Relaxed structures from a DFT study of anatase TiO2 with 1 La for Ti and 1 F for O in 8 formula units; lowest arrangement found, stress-free

They can include metastable forms, forms that only their symmetry keeps from distorting, and reference structures, such as a clean host or a free molecule. Many lattices were held, and may come from another functional. Learned potentials proposed many of the starting structures, and made any amorphous part.

A crystal, started in the anatase structure (1 F, 1 La, 15 O and 7 Ti atoms), relaxed in PBEsol with the lattice free:
24
Lattice="3.7774 3.7925 -0.0397 3.7717 -3.7865 -0.0412 0.0981 -0.0001 -10.3091" pbc="T T T"
Ti 3.933 0.015 -10.081
O 4.254 -1.73 -9.515
O 4.243 1.764 -9.506
O 3.465 0.011 -8.09
O 7.453 0.016 -7.996
Ti 3.76 -1.831 -7.595
Ti 3.766 1.943 -7.595
O 5.636 -1.814 -7.172
O 5.642 1.844 -7.172
O 3.774 -1.737 -5.608
O 3.778 1.8 -5.605
Ti 5.667 -1.854 -5.234
Ti 5.669 1.892 -5.233
O 1.75 0.022 -4.785
O 5.812 0.023 -4.829
O 1.935 -1.877 -3.174
O 5.707 -1.87 -3.213
F 3.812 0.023 -3.057
Ti 1.874 0.02 -2.868
Ti 5.765 0.023 -2.839
O 0.059 0.017 -2.395
O 5.349 0.025 -0.961
O 2.37 0.014 -0.871
La 0.073 0.014 -0.017

A crystal, started in the anatase structure (LaTi7O15F), relaxed in r2SCAN+rVV10 with the lattice free:
{"group": "Cm", "cell": {"a": 7.541, "b": 7.553, "c": 10.361, "beta": 91.5}, "sites": [["F", "2a", 0.001, 0.5, 0.2954], ["La", "2a", 0.4901, 0.5, 0.0011], ["O", "2a", 0.0275, 0, 0.7676], ["O", "2a", 0.0617, 0.5, 0.7833], ["O", "2a", 0.1864, 0.5, 0.0833], ["O", "2a", 0.2355, 0, 0.4619], ["O", "2a", 0.2806, 0.5, 0.4621], ["O", "2a", 0.2947, 0, 0.0888], ["O", "2a", 0.4969, 0.5, 0.2318], ["O", "4b", 0.0107, 0.2703, 0.5406], ["O", "4b", 0.25, 0.2497, 0.3061], ["O", "4b", 0.2669, 0.2392, 0.6886], ["O", "4b", 0.4455, 0.2293, 0.9164], ["Ti", "2a", 0.2422, 0, 0.2691], ["Ti", "2a", 0.2579, 0.5, 0.2762], ["Ti", "2a", 0.4917, 0, 0.9738], ["Ti", "4b", 0.0156, 0.2519, 0.7326], ["Ti", "4b", 0.2588, 0.247, 0.5018]]}

A crystal, started in the anatase structure (LaTi7O15F), relaxed in LDA with the lattice free:
{"group": "Cm", "cell": {"a": 7.479, "b": 7.5, "c": 10.245, "beta": 91.29}, "sites": [["F", "2a", 0.0012, 0.5, 0.2939], ["La", "2a", 0.4927, 0.5, 0.0014], ["O", "2a", 0.0276, 0, 0.7684], ["O", "2a", 0.0587, 0.5, 0.783], ["O", "2a", 0.189, 0.5, 0.083], ["O", "2a", 0.2376, 0, 0.4623], ["O", "2a", 0.2783, 0.5, 0.4625], ["O", "2a", 0.2955, 0, 0.0881], ["O", "2a", 0.4976, 0.5, 0.2318], ["O", "4b", 0.0099, 0.2685, 0.5404], ["O", "4b", 0.25, 0.2499, 0.3057], ["O", "4b", 0.2654, 0.2407, 0.6897], ["O", "4b", 0.4464, 0.2301, 0.9171], ["Ti", "2a", 0.2429, 0, 0.2695], ["Ti", "2a", 0.2575, 0.5, 0.275], ["Ti", "2a", 0.4933, 0, 0.9733], ["Ti", "4b", 0.0147, 0.2513, 0.7329], ["Ti", "4b", 0.2583, 0.2477, 0.5015]]}
